Relaxed point defects in MgAgGaTe3 (I-42d)

Each is one defect in a periodic cell, named by the atoms that it adds and removes. Nearby atoms may have rearranged, and its site needn't be the most stable one. Unless it was free, the lattice is the bulk crystal's, which may come from another functional.

Ga in place of one Ag atom (Ag15Ga17Mg16Te48, charge +2), relaxed in r2SCAN+rVV10:
96
Lattice="-12.7381 0 0 -6.369 -12.7381 0 3.1845 3.1845 18.4404" pbc="T T T"
Mg -6.358 -6.386 -0.002
Mg -6.371 0 0.028
Te -14.449 -11.252 1.643
Te -8.021 -11.211 1.56
Te -11.079 -7.864 1.602
Te -4.696 -7.873 1.642
Te -14.415 -4.864 1.636
Te -8.029 -4.873 1.601
Te -11.086 -1.528 1.56
Te -4.662 -1.488 1.642
Ag -12.738 -9.554 3.026
Ag -6.412 -9.534 3.04
Ag -12.696 -3.209 3.036
Ag -6.365 -3.191 3.028
Ga -9.55 -6.373 3.116
Ga -9.566 -0.093 3.108
Ga -3.177 0.094 3.104
Ga -3.183 -6.368 3.176
Te -17.527 -11.195 4.612
Te -11.088 -11.149 4.606
Te -14.423 -8.01 4.618
Te -7.985 -7.904 4.613
Te -11.118 -4.838 4.608
Te -4.685 -4.731 4.624
Te -8.015 -1.59 4.603
Te -1.584 -1.546 4.605
Ga -9.526 -9.537 5.961
Ga -9.577 -3.204 5.956
Ga -15.948 -9.529 6.136
Ga -3.155 -3.212 6.136
Ga -0.004 -0.002 6.103
Ag -12.716 -6.484 6.203
Ag -6.392 -6.259 6.21
Ag -6.367 -0.002 6.189
Te -7.94 -11.121 7.535
Te -11.167 -1.618 7.531
Te -14.427 -11.06 7.61
Te -10.996 -8.152 7.628
Te -4.745 -8.025 7.614
Te -14.36 -4.72 7.613
Te -8.114 -4.59 7.63
Te -4.68 -1.685 7.609
Mg -12.746 -9.567 9.235
Mg -9.557 -6.372 9.229
Mg -6.364 -3.169 9.235
Mg -6.321 -9.553 9.269
Mg -3.188 -6.369 9.259
Mg -12.785 -3.185 9.266
Mg -9.56 0.037 9.273
Mg -3.18 -0.038 9.268
Te -14.214 -7.878 10.827
Te -7.866 -7.895 10.814
Te -4.9 -4.86 10.828
Te -11.243 -4.844 10.813
Te -7.864 -1.505 10.823
Te -4.875 1.506 10.817
Te -1.488 -1.507 10.865
Te 1.485 1.505 10.872
Ag -9.559 -9.558 12.258
Ag -15.907 -9.541 12.266
Ag -9.548 -3.187 12.258
Ag -3.208 -3.195 12.264
Ga -12.74 -6.351 12.394
Ga -6.379 -6.383 12.397
Ga -6.371 0.006 12.399
Ga -0.005 -0.001 12.449
Te -11.153 -7.904 13.818
Te -4.783 -7.915 13.832
Te -7.963 -4.839 13.828
Te -1.59 -4.815 13.83
Te -11.14 -1.555 13.842
Te -4.786 -1.537 13.833
Te -7.952 1.548 13.836
Te -1.597 1.552 13.847
Ga -9.561 -6.375 15.263
Ga -3.184 -6.367 15.254
Ga -9.546 -0.004 15.261
Ga -3.185 -0.004 15.269
Ag -12.721 -9.553 15.414
Ag -6.371 -9.543 15.429
Ag -12.736 -3.185 15.431
Ag -6.368 -3.194 15.403
Te -14.426 -7.871 16.813
Te -8.088 -7.888 16.838
Te -11.037 -4.862 16.838
Te -4.661 -4.851 16.818
Te -8.072 -1.529 16.817
Te -1.701 -1.512 16.838
Te -4.654 1.518 16.837
Te 1.697 1.503 16.819
Mg -15.92 -9.55 18.385
Mg -12.746 -6.361 18.423
Mg -6.389 -6.341 18.385
Mg -9.567 -3.17 18.438
Mg -6.353 -0.026 18.384
Mg 0.005 -0.002 18.419

Ga in place of one Mg atom (Ag16Ga17Mg15Te48, charge -1), relaxed in r2SCAN+rVV10:
96
Lattice="-12.7381 0 0 -6.369 -12.7381 0 3.1845 3.1845 18.4404" pbc="T T T"
Mg -9.55 -9.58 0.009
Mg -12.741 -6.338 0.028
Mg -6.387 0.006 0.031
Te -8.044 -11.274 1.623
Te -14.445 -11.223 1.604
Te -11.054 -7.863 1.601
Te -4.704 -7.839 1.619
Te -14.448 -4.897 1.636
Te -8.049 -4.878 1.592
Te -11.071 -1.484 1.595
Te -4.768 -1.421 1.723
Ag -12.732 -9.558 3.026
Ag -6.368 -9.556 3.023
Ag -12.75 -3.192 2.999
Ag -6.38 -3.22 3.052
Ga -9.55 -6.368 3.162
Ga -3.149 -6.401 3.202
Ga -9.563 0.004 3.165
Ga -3.216 0.029 3.217
Te -17.471 -11.155 4.615
Te -14.378 -8.01 4.647
Te -8.002 -7.943 4.605
Te -11.102 -4.779 4.591
Te -4.715 -4.801 4.619
Te -8.023 -1.591 4.605
Te -1.646 -1.592 4.603
Te -11.098 -11.11 4.653
Ga -9.563 -3.187 6.042
Ga -3.182 -3.19 6.035
Ga -15.905 -9.603 6.078
Ga -9.569 -9.501 6.06
Ag -12.743 -6.366 6.176
Ag -6.356 -6.377 6.208
Ag -6.38 -0.004 6.186
Ag -0.009 -0.008 6.19
Te -8.032 -11.011 7.59
Te -4.689 -8.092 7.618
Te -11.066 -8.021 7.638
Te -14.417 -4.675 7.608
Te -8.045 -4.678 7.609
Te -11.087 -1.712 7.614
Te -4.685 -1.698 7.597
Te -14.411 -11.084 7.66
Mg -12.722 -9.557 9.213
Mg -6.374 -9.551 9.231
Mg -9.543 -6.351 9.248
Mg -3.186 -6.38 9.21
Mg -12.748 -3.196 9.229
Mg -6.363 -3.188 9.198
Mg -9.583 -0.035 9.238
Mg -3.146 -0.001 9.179
Te -14.225 -7.888 10.816
Te -7.852 -7.874 10.842
Te -11.259 -4.859 10.843
Te -4.869 -4.851 10.813
Te -7.863 -1.537 10.803
Te -1.489 -1.512 10.829
Te -4.827 1.515 10.776
Te 1.479 1.509 10.835
Ag -9.55 -9.556 12.264
Ag -15.924 -9.55 12.251
Ag -9.551 -3.191 12.259
Ag -3.174 -3.195 12.264
Ga -6.344 0.005 12.319
Ga -12.754 -6.377 12.396
Ga -6.357 -6.351 12.39
Ga -0.007 0.001 12.4
Te -11.147 -7.911 13.834
Te -4.781 -7.906 13.823
Te -7.954 -4.824 13.842
Te -1.583 -4.83 13.847
Te -11.134 -1.532 13.82
Te -4.798 -1.545 13.792
Te -1.595 1.534 13.841
Te -7.901 1.554 13.766
Ga -9.513 0.048 15.198
Ga -3.203 -0.037 15.241
Ga -9.549 -6.374 15.27
Ga -3.186 -6.375 15.269
Ag -12.729 -9.564 15.422
Ag -6.368 -9.543 15.421
Ag -12.699 -3.185 15.421
Ag -6.361 -3.164 15.426
Te 1.745 1.521 16.737
Te -14.427 -7.874 16.831
Te -8.076 -7.893 16.84
Te -11.017 -4.855 16.843
Te -4.685 -4.878 16.834
Te -1.736 -1.554 16.758
Te -8.086 -1.492 16.815
Te -4.652 1.499 16.831
Mg -12.759 -6.334 18.435
Mg -3.188 -3.185 18.42
Mg -6.378 0.005 18.419
Ga -0.044 0.065 18.426
Mg 3.168 3.173 18.408

Ga in place of one Mg atom (Ag36Ga37Mg35Te108, charge +1), relaxed in r2SCAN+rVV10:
216
Lattice="19.1071 0 0 0 19.1071 0 9.5536 9.5536 18.4404" pbc="T T T"
Mg 12.728 0.002 0.003
Mg 3.174 3.184 0.034
Mg 9.557 3.185 -0.001
Mg 0.005 6.388 0.002
Mg 6.359 6.359 -0.002
Mg 12.749 6.357 0.004
Mg 9.554 9.553 -0.002
Mg 6.359 12.749 0.003
Mg 9.552 15.922 -0.001
Mg 15.934 15.923 0.031
Ga 0.002 19.104 0.001
Mg 6.382 19.107 0.004
Te 17.516 1.43 1.563
Te 4.698 1.495 1.608
Te 11.06 1.485 1.612
Te 1.676 4.898 1.61
Te 8.05 4.885 1.605
Te 14.441 4.854 1.605
Te 11.071 7.849 1.607
Te 4.695 7.854 1.612
Te 17.432 7.86 1.609
Te 1.679 11.25 1.605
Te 8.04 11.259 1.605
Te 14.414 11.252 1.609
Te 11.062 14.224 1.607
Te 17.433 14.208 1.605
Te 4.67 14.255 1.607
Te 8.051 17.623 1.611
Te 14.417 17.617 1.605
Te 1.599 17.676 1.562
Ag 6.381 3.195 3.034
Ag 12.747 3.178 3.027
Ag 19.119 3.188 3.016
Ag 6.373 9.555 3.029
Ag 12.738 9.554 3.03
Ag 19.112 9.556 3.029
Ag 6.368 15.931 3.026
Ag 12.735 15.917 3.033
Ag 19.098 15.916 3.01
Ga 3.194 6.379 3.188
Ga 9.562 6.365 3.174
Ga 15.925 6.368 3.167
Ga 3.185 12.736 3.167
Ga 9.55 12.738 3.174
Ga 15.918 12.723 3.183
Ga 15.95 19.042 3.176
Ga 9.557 19.104 3.179
Ga 3.166 19.168 3.175
Te 4.73 4.773 4.614
Te 11.104 4.769 4.611
Te 17.463 4.753 4.592
Te 8.016 7.958 4.608
Te 14.381 7.957 4.607
Te 20.748 7.964 4.613
Te 4.728 11.149 4.608
Te 11.093 11.144 4.61
Te 17.469 11.139 4.615
Te 8.007 14.334 4.609
Te 14.381 14.328 4.609
Te 20.752 14.35 4.589
Te 4.681 17.515 4.569
Te 11.098 17.511 4.615
Te 17.487 17.49 4.629
Te 8.014 20.699 4.611
Te 14.431 20.694 4.567
Te 20.73 20.716 4.628
Ga 9.559 3.18 6.049
Ga 9.552 9.55 6.047
Ga 15.921 9.545 6.05
Ga 3.184 9.556 6.049
Ga 9.547 15.92 6.05
Ga 3.188 3.199 6.063
Ga 15.932 3.174 6.056
Ga 3.173 15.929 6.054
Ga 15.915 15.902 6.063
Ag 6.375 6.37 6.199
Ag 12.739 6.369 6.195
Ag 19.102 6.36 6.185
Ag 6.371 12.738 6.194
Ag 12.735 12.735 6.196
Ag 19.114 12.746 6.185
Ag 6.349 19.101 6.174
Ag 12.762 19.114 6.174
Ag 19.107 19.106 6.213
Te 8.049 4.668 7.609
Te 14.412 4.662 7.602
Te 20.777 4.676 7.619
Te 4.695 8.068 7.608
Te 11.065 8.066 7.608
Te 17.436 8.059 7.608
Te 8.042 11.036 7.607
Te 14.411 11.035 7.608
Te 20.778 11.044 7.607
Te 4.695 14.442 7.599
Te 11.059 14.434 7.609
Te 17.434 14.425 7.618
Te 8.029 17.413 7.601
Te 14.412 17.404 7.611
Te 20.778 17.411 7.62
Te 4.694 20.807 7.612
Te 11.078 20.797 7.602
Te 17.435 20.799 7.622
Mg 9.558 6.368 9.215
Mg 15.924 6.36 9.216
Mg 22.296 6.374 9.227
Mg 6.369 9.556 9.214
Mg 12.736 9.552 9.214
Mg 19.106 9.554 9.222
Mg 9.545 12.736 9.214
Mg 15.914 12.73 9.228
Mg 22.287 12.745 9.213
Mg 6.361 15.929 9.217
Mg 12.733 15.917 9.221
Mg 19.103 15.922 9.225
Mg 9.552 19.106 9.22
Mg 15.922 19.098 9.227
Mg 22.289 19.112 9.226
Mg 6.371 22.299 9.221
Mg 12.741 22.289 9.219
Mg 19.107 22.292 9.227
Te 7.862 7.884 10.82
Te 14.231 7.884 10.822
Te 20.602 7.886 10.836
Te 11.249 11.231 10.82
Te 17.616 11.227 10.839
Te 23.984 11.229 10.822
Te 14.222 14.25 10.838
Te 20.592 14.249 10.83
Te 7.855 14.253 10.826
Te 11.25 17.589 10.838
Te 17.624 17.599 10.834
Te 23.989 17.605 10.832
Te 7.861 20.632 10.836
Te 14.228 20.615 10.829
Te 20.594 20.62 10.832
Te 11.254 23.969 10.831
Te 17.625 23.97 10.835
Te 23.995 23.97 10.839
Ag 9.556 9.555 12.231
Ag 15.923 15.926 12.249
Ag 22.286 15.928 12.244
Ag 15.926 22.289 12.245
Ag 22.291 22.293 12.248
Ag 22.304 9.549 12.26
Ag 15.91 9.562 12.26
Ag 9.564 15.905 12.266
Ag 9.545 22.312 12.265
Ga 12.734 12.733 12.385
Ga 19.106 12.741 12.393
Ga 25.462 12.75 12.376
Ga 12.743 19.107 12.391
Ga 19.11 19.111 12.392
Ga 25.479 19.115 12.391
Ga 12.757 25.473 12.38
Ga 19.115 25.481 12.394
Ga 25.485 25.488 12.383
Te 11.163 7.929 13.812
Te 17.516 7.916 13.826
Te 23.908 7.91 13.849
Te 7.947 11.181 13.81
Te 20.7 11.192 13.828
Te 17.51 14.281 13.83
Te 23.88 14.282 13.824
Te 7.963 17.563 13.825
Te 14.328 17.56 13.832
Te 20.701 17.568 13.831
Te 11.145 20.649 13.823
Te 17.515 20.648 13.828
Te 23.886 20.654 13.828
Te 14.335 23.932 13.828
Te 20.71 23.939 13.833
Te 14.31 11.2 13.853
Te 11.143 14.236 13.869
Te 7.966 23.979 13.869
Ga 9.494 12.721 15.265
Ga 15.924 12.74 15.272
Ga 22.283 12.745 15.255
Ga 9.555 19.107 15.257
Ga 15.926 19.103 15.263
Ga 22.291 19.113 15.264
Ga 9.613 25.496 15.265
Ga 15.933 25.472 15.256
Ga 22.296 25.482 15.274
Ag 12.737 9.548 15.432
Ag 19.108 9.554 15.417
Ag 25.482 9.566 15.429
Ag 12.733 15.919 15.416
Ag 19.107 15.923 15.414
Ag 25.467 15.93 15.408
Ag 12.746 22.282 15.407
Ag 19.11 22.293 15.412
Ag 25.484 22.294 15.416
Te 17.408 11.229 16.833
Te 23.766 11.227 16.832
Te 14.408 14.225 16.834
Te 20.808 14.248 16.83
Te 27.173 14.255 16.836
Te 11.039 17.604 16.826
Te 17.402 17.59 16.833
Te 23.773 17.599 16.832
Te 14.441 20.615 16.831
Te 20.812 20.624 16.833
Te 27.176 20.609 16.826
Te 11.04 23.959 16.832
Te 17.406 23.967 16.828
Te 23.806 23.988 16.831
Te 14.449 26.99 16.834
Te 20.807 26.988 16.835
Te 10.983 11.151 16.88
Te 27.229 27.064 16.88
Mg 25.484 12.727 18.405
Mg 12.743 19.106 18.438
Mg 25.473 19.109 18.438
Mg 9.552 22.272 18.438
Mg 22.302 22.302 18.437
Mg 12.733 25.485 18.403

One Ag vacancy (Ag35Ga36Mg36Te108, charge -1), relaxed in r2SCAN+rVV10:
215
Lattice="19.1071 0 0 0 19.1071 0 9.5536 9.5536 18.4404" pbc="T T T"
Mg 6.352 0.007 0.014
Mg 3.182 3.18 0.015
Mg 15.937 3.167 0.019
Mg 0.008 6.352 0.015
Mg 6.365 6.37 0.002
Mg 12.742 6.367 0
Mg 15.927 9.549 -0.001
Mg 3.18 9.557 -0.001
Mg 9.555 9.552 -0.001
Mg 6.363 12.74 0.001
Mg 12.742 12.738 0.001
Mg 19.097 12.755 0.015
Mg 3.172 15.939 0.019
Mg 15.928 15.925 0.017
Mg 12.755 19.1 0.015
Mg 19.107 19.107 0.037
Te 4.677 1.482 1.628
Te 11.065 1.483 1.608
Te 17.439 1.49 1.64
Te 1.658 4.852 1.64
Te 8.047 4.883 1.606
Te 14.418 4.886 1.603
Te 17.433 7.85 1.61
Te 4.685 7.851 1.607
Te 11.066 7.854 1.61
Te 1.677 11.261 1.607
Te 8.045 11.253 1.607
Te 14.426 11.259 1.606
Te 4.692 14.224 1.607
Te 11.063 14.224 1.608
Te 17.452 14.256 1.646
Te 1.674 17.621 1.638
Te 8.047 17.623 1.604
Te 14.435 17.627 1.627
Ag 6.367 3.184 3.028
Ag 12.747 3.184 3.03
Ag 6.364 9.554 3.028
Ag 12.748 9.557 3.027
Ag 19.111 9.557 3.029
Ag 6.367 15.929 3.031
Ag 12.745 15.927 3.026
Ag 19.191 3.092 3.132
Ag 19.032 16.02 3.132
Ga 15.94 6.349 3.187
Ga 3.181 6.353 3.176
Ga 9.557 6.364 3.178
Ga 9.555 12.737 3.177
Ga 3.172 12.756 3.187
Ga 15.929 12.752 3.18
Ga 3.146 19.141 3.233
Ga 9.556 19.103 3.179
Ga 15.967 19.074 3.232
Te 17.468 4.748 4.609
Te 4.716 4.765 4.613
Te 11.097 4.772 4.615
Te 8.009 7.959 4.61
Te 14.385 7.957 4.608
Te 20.747 7.955 4.612
Te 4.72 11.146 4.611
Te 11.098 11.142 4.614
Te 17.467 11.147 4.616
Te 8.01 14.329 4.611
Te 14.391 14.34 4.613
Te 20.748 14.356 4.607
Te 4.721 17.507 4.61
Te 11.099 17.513 4.617
Te 8.008 20.695 4.613
Te 14.387 20.705 4.608
Te 17.533 17.65 4.776
Te 20.684 20.564 4.776
Ga 3.145 3.146 6.009
Ga 9.551 9.549 6.05
Ga 15.925 9.549 6.048
Ga 3.178 9.551 6.048
Ga 15.961 15.961 6.006
Ga 9.551 3.177 6.051
Ga 9.551 15.922 6.05
Ga 22.254 15.97 6.091
Ga 15.961 22.24 6.092
Ag 19.105 6.347 6.193
Ag 6.361 6.364 6.191
Ag 12.75 6.36 6.2
Ag 6.358 12.746 6.2
Ag 12.746 12.742 6.191
Ag 19.109 12.76 6.192
Ag 6.352 19.108 6.198
Ag 12.756 19.107 6.197
Te 20.658 17.518 7.439
Te 17.56 20.692 7.437
Te 8.04 4.669 7.612
Te 14.425 4.657 7.612
Te 20.781 4.653 7.613
Te 4.688 8.064 7.612
Te 11.065 8.062 7.61
Te 17.434 8.06 7.609
Te 8.039 11.04 7.61
Te 14.417 11.039 7.612
Te 20.778 11.043 7.608
Te 4.682 14.448 7.611
Te 11.065 14.435 7.611
Te 17.432 14.455 7.611
Te 8.039 17.409 7.612
Te 14.425 17.403 7.611
Te 4.681 20.809 7.613
Te 11.065 20.801 7.612
Mg 19.165 15.978 9.144
Mg 22.222 19.055 9.131
Mg 15.991 19.158 9.129
Mg 19.047 22.237 9.144
Mg 9.554 6.362 9.219
Mg 15.923 6.357 9.218
Mg 22.279 6.352 9.207
Mg 6.363 9.552 9.215
Mg 12.74 9.555 9.216
Mg 19.105 9.553 9.214
Mg 9.553 12.74 9.217
Mg 22.29 12.746 9.216
Mg 15.933 12.755 9.205
Mg 6.356 15.926 9.218
Mg 12.748 15.933 9.207
Mg 9.553 19.105 9.218
Mg 6.355 22.283 9.21
Mg 12.749 22.287 9.218
Te 7.857 7.882 10.824
Te 14.227 7.881 10.825
Te 20.596 7.879 10.823
Te 11.254 11.231 10.826
Te 17.62 11.233 10.822
Te 23.99 11.231 10.825
Te 7.855 14.256 10.824
Te 14.226 14.253 10.824
Te 20.585 14.267 10.805
Te 11.256 17.596 10.826
Te 17.625 17.597 10.793
Te 23.965 17.613 10.8
Te 7.854 20.622 10.825
Te 14.252 20.603 10.8
Te 20.589 20.621 10.793
Te 17.631 23.948 10.808
Te 11.257 23.962 10.827
Te 23.991 23.968 10.827
Ag 9.553 9.556 12.247
Ag 15.926 9.556 12.247
Ag 22.289 9.555 12.246
Ag 15.935 15.936 12.228
Ag 22.29 15.927 12.234
Ag 9.553 22.291 12.249
Ag 15.923 22.29 12.236
Ag 22.278 22.282 12.226
Ag 9.554 15.926 12.25
Ga 12.744 12.744 12.385
Ga 25.48 12.742 12.386
Ga 19.11 12.753 12.374
Ga 12.756 19.111 12.371
Ga 19.107 19.11 12.351
Ga 25.458 19.111 12.37
Ga 12.741 25.478 12.387
Ga 19.11 25.463 12.374
Ga 25.478 25.477 12.387
Te 11.147 7.911 13.827
Te 17.519 7.901 13.82
Te 23.885 7.911 13.826
Te 7.962 11.2 13.829
Te 14.331 11.199 13.828
Te 20.696 11.205 13.822
Te 11.147 14.279 13.829
Te 17.514 14.284 13.822
Te 23.883 14.284 13.82
Te 7.949 17.571 13.819
Te 14.336 17.564 13.822
Te 20.692 17.569 13.815
Te 11.155 20.644 13.821
Te 17.519 20.645 13.816
Te 23.877 20.653 13.821
Te 7.963 23.939 13.831
Te 14.331 23.932 13.823
Te 20.702 23.93 13.824
Ga 9.558 12.736 15.272
Ga 15.924 12.743 15.263
Ga 22.297 12.739 15.263
Ga 9.552 19.106 15.258
Ga 15.929 19.109 15.256
Ga 22.285 19.105 15.252
Ga 9.553 25.482 15.273
Ga 15.92 25.476 15.262
Ga 22.293 25.474 15.262
Ag 12.736 9.556 15.416
Ag 19.106 9.553 15.408
Ag 25.477 9.552 15.415
Ag 12.741 15.926 15.412
Ag 19.108 15.926 15.41
Ag 25.476 15.922 15.413
Ag 12.736 22.293 15.413
Ag 19.104 22.288 15.409
Ag 25.473 22.289 15.412
Te 11.035 11.224 16.839
Te 17.401 11.225 16.83
Te 23.779 11.23 16.832
Te 14.433 14.245 16.834
Te 20.806 14.248 16.826
Te 27.173 14.246 16.832
Te 11.032 17.593 16.831
Te 17.406 17.598 16.831
Te 23.773 17.601 16.825
Te 14.438 20.614 16.826
Te 20.808 20.616 16.829
Te 27.179 20.621 16.83
Te 11.04 23.97 16.833
Te 17.407 23.966 16.828
Te 23.782 23.971 16.834
Te 14.435 26.985 16.832
Te 20.813 26.991 16.828
Te 27.178 26.992 16.839
Mg 19.109 12.733 18.437
Mg 19.109 25.479 18.435

Mg in place of one Ga atom (Ag36Ga35Mg37Te108, charge -1), relaxed in r2SCAN+rVV10:
216
Lattice="19.1071 0 0 0 19.1071 0 9.5536 9.5536 18.4404" pbc="T T T"
Mg -0.001 0.001 0
Mg 9.551 3.178 0.002
Mg 0.004 6.37 0.002
Mg 12.744 6.364 0
Mg 3.159 9.555 0.02
Mg 15.946 9.553 0.018
Mg 6.364 12.747 0.001
Mg 19.102 12.741 0.002
Mg 3.184 15.926 -0.002
Mg 9.556 15.933 0.001
Mg 12.735 19.103 -0.002
Te 4.693 1.487 1.611
Te 11.065 1.484 1.61
Te 17.431 1.485 1.612
Te 1.682 4.887 1.61
Te 8.047 4.89 1.6
Te 14.42 4.88 1.613
Te 17.444 7.845 1.624
Te 4.696 7.86 1.604
Te 11.062 7.86 1.599
Te 1.665 11.267 1.622
Te 8.048 11.252 1.599
Te 14.416 11.252 1.603
Te 4.69 14.231 1.617
Te 11.062 14.22 1.601
Te 17.427 14.225 1.614
Te 1.679 17.626 1.61
Te 8.044 17.628 1.608
Te 14.417 17.623 1.608
Ag 6.376 3.188 3.02
Ag 12.741 3.184 3.028
Ag 19.114 3.186 3.029
Ag 6.371 9.56 3.026
Ag 12.743 9.552 3.025
Ag 19.111 9.555 3.028
Ag 6.371 15.929 3.029
Ag 12.736 15.922 3.019
Ag 19.109 15.926 3.03
Ga 3.189 6.38 3.17
Ga 9.558 6.372 3.165
Ga 15.93 6.358 3.182
Ga 3.18 12.747 3.182
Ga 9.552 12.735 3.166
Ga 15.92 12.727 3.172
Ga 3.185 19.111 3.181
Ga 9.554 19.107 3.169
Ga 15.925 19.102 3.181
Te 4.732 4.783 4.594
Te 11.097 4.777 4.606
Te 17.469 4.769 4.617
Te 8.012 7.961 4.607
Te 14.386 7.959 4.608
Te 20.753 7.971 4.607
Te 4.724 11.147 4.61
Te 11.095 11.142 4.607
Te 17.462 11.132 4.607
Te 8.012 14.331 4.605
Te 14.378 14.326 4.597
Te 20.747 14.336 4.616
Te 4.723 17.51 4.613
Te 11.088 17.508 4.6
Te 17.462 17.506 4.621
Te 8.02 20.704 4.601
Te 14.384 20.702 4.61
Te 20.757 20.708 4.62
Ga 3.198 3.199 6.047
Ga 9.555 3.185 6.045
Ga 9.552 9.551 6.046
Ga 9.551 15.919 6.046
Ga 15.913 15.907 6.05
Ga 15.932 3.173 6.06
Ga 15.921 9.548 6.052
Ga 3.182 9.557 6.051
Ga 3.17 15.933 6.061
Ag 6.367 6.371 6.192
Ag 12.743 6.367 6.195
Ag 19.101 6.384 6.186
Ag 6.367 12.742 6.195
Ag 12.74 12.737 6.192
Ag 19.113 12.724 6.184
Ag 6.385 19.1 6.177
Ag 12.724 19.114 6.177
Ag 19.108 19.109 6.207
Te 8.049 4.677 7.606
Te 14.413 4.669 7.61
Te 20.787 4.703 7.58
Te 4.698 8.073 7.609
Te 11.066 8.068 7.608
Te 17.429 8.068 7.618
Te 8.041 11.038 7.608
Te 14.409 11.035 7.61
Te 20.781 11.039 7.616
Te 4.692 14.438 7.61
Te 11.057 14.427 7.607
Te 17.427 14.402 7.582
Te 8.043 17.403 7.607
Te 14.369 17.392 7.572
Te 20.781 17.407 7.625
Te 4.738 20.819 7.571
Te 11.062 20.807 7.607
Te 17.429 20.807 7.624
Mg 9.554 6.373 9.219
Mg 15.93 6.355 9.231
Mg 22.296 6.369 9.219
Mg 6.365 9.561 9.221
Mg 12.738 9.551 9.22
Mg 19.105 9.555 9.227
Mg 9.549 12.734 9.221
Mg 15.916 12.738 9.221
Mg 22.28 12.751 9.229
Mg 6.367 15.925 9.221
Mg 12.729 15.917 9.219
Mg 19.053 15.928 9.212
Mg 9.551 19.107 9.217
Mg 15.905 19.057 9.2
Mg 22.305 19.155 9.2
Mg 6.375 22.3 9.217
Mg 12.736 22.293 9.22
Mg 19.159 22.288 9.211
Te 7.862 7.891 10.821
Te 14.226 7.88 10.826
Te 20.591 7.871 10.829
Te 11.247 11.222 10.825
Te 17.625 11.241 10.832
Te 23.988 11.234 10.829
Te 7.855 14.244 10.828
Te 14.207 14.236 10.827
Te 20.592 14.269 10.821
Te 11.249 17.601 10.826
Te 17.551 17.555 10.764
Te 23.995 17.604 10.81
Te 7.859 20.621 10.823
Te 14.216 20.613 10.806
Te 20.66 20.658 10.762
Te 17.623 23.948 10.823
Te 11.253 23.977 10.828
Te 24.009 23.983 10.827
Ag 9.553 9.555 12.241
Ag 15.926 9.556 12.246
Ag 22.285 9.557 12.246
Ag 9.555 15.92 12.245
Ag 15.891 15.925 12.235
Ag 22.338 15.905 12.246
Ag 9.551 22.299 12.245
Ag 15.875 22.31 12.245
Ag 22.321 22.292 12.23
Ga 12.735 12.734 12.388
Ga 25.489 12.727 12.398
Ga 19.112 12.768 12.39
Ga 12.751 19.109 12.389
Mg 19.104 19.11 12.404
Ga 25.468 19.112 12.386
Ga 19.109 25.45 12.389
Ga 12.732 25.491 12.397
Ga 25.485 25.487 12.384
Te 11.134 7.924 13.827
Te 17.515 7.901 13.821
Te 23.882 7.909 13.821
Te 7.975 11.183 13.832
Te 14.336 11.202 13.829
Te 20.699 11.208 13.828
Te 11.147 14.276 13.827
Te 17.514 14.304 13.828
Te 23.908 14.261 13.827
Te 7.961 17.565 13.822
Te 14.33 17.583 13.847
Te 23.885 20.634 13.841
Te 11.145 20.651 13.821
Te 7.959 23.94 13.831
Te 20.704 23.911 13.829
Te 14.31 23.955 13.831
Te 20.787 17.499 13.878
Te 17.427 20.723 13.88
Ga 9.559 12.735 15.264
Ga 22.298 12.74 15.268
Ga 15.934 12.756 15.255
Ga 22.316 19.038 15.275
Ga 9.554 19.109 15.258
Ga 15.894 19.187 15.276
Ga 9.548 25.483 15.262
Ga 15.919 25.479 15.269
Ga 22.283 25.465 15.251
Ag 12.741 9.557 15.41
Ag 19.107 9.553 15.406
Ag 25.472 9.55 15.41
Ag 12.74 15.928 15.412
Ag 19.123 15.932 15.438
Ag 25.488 15.917 15.418
Ag 12.726 22.3 15.418
Ag 19.096 22.289 15.441
Ag 25.473 22.286 15.411
Te 11.043 11.227 16.832
Te 17.407 11.231 16.824
Te 23.777 11.221 16.834
Te 27.185 14.241 16.837
Te 14.438 14.251 16.831
Te 11.033 17.599 16.831
Te 17.384 17.619 16.811
Te 20.829 20.6 16.816
Te 27.18 20.618 16.832
Te 11.027 23.976 16.835
Te 23.773 23.967 16.828
Te 14.436 26.995 16.836
Te 20.809 26.986 16.825
Te 27.17 26.989 16.832
Te 20.809 14.225 16.852
Te 23.829 17.591 16.879
Te 14.381 20.627 16.886
Te 17.405 23.993 16.852
Mg 15.925 9.561 18.438
Mg 12.743 12.743 18.437
Mg 25.476 12.736 18.438
Mg 15.932 15.94 18.424
Mg 19.106 19.109 18.406
Mg 22.284 22.278 18.425
Mg 25.471 25.473 18.437
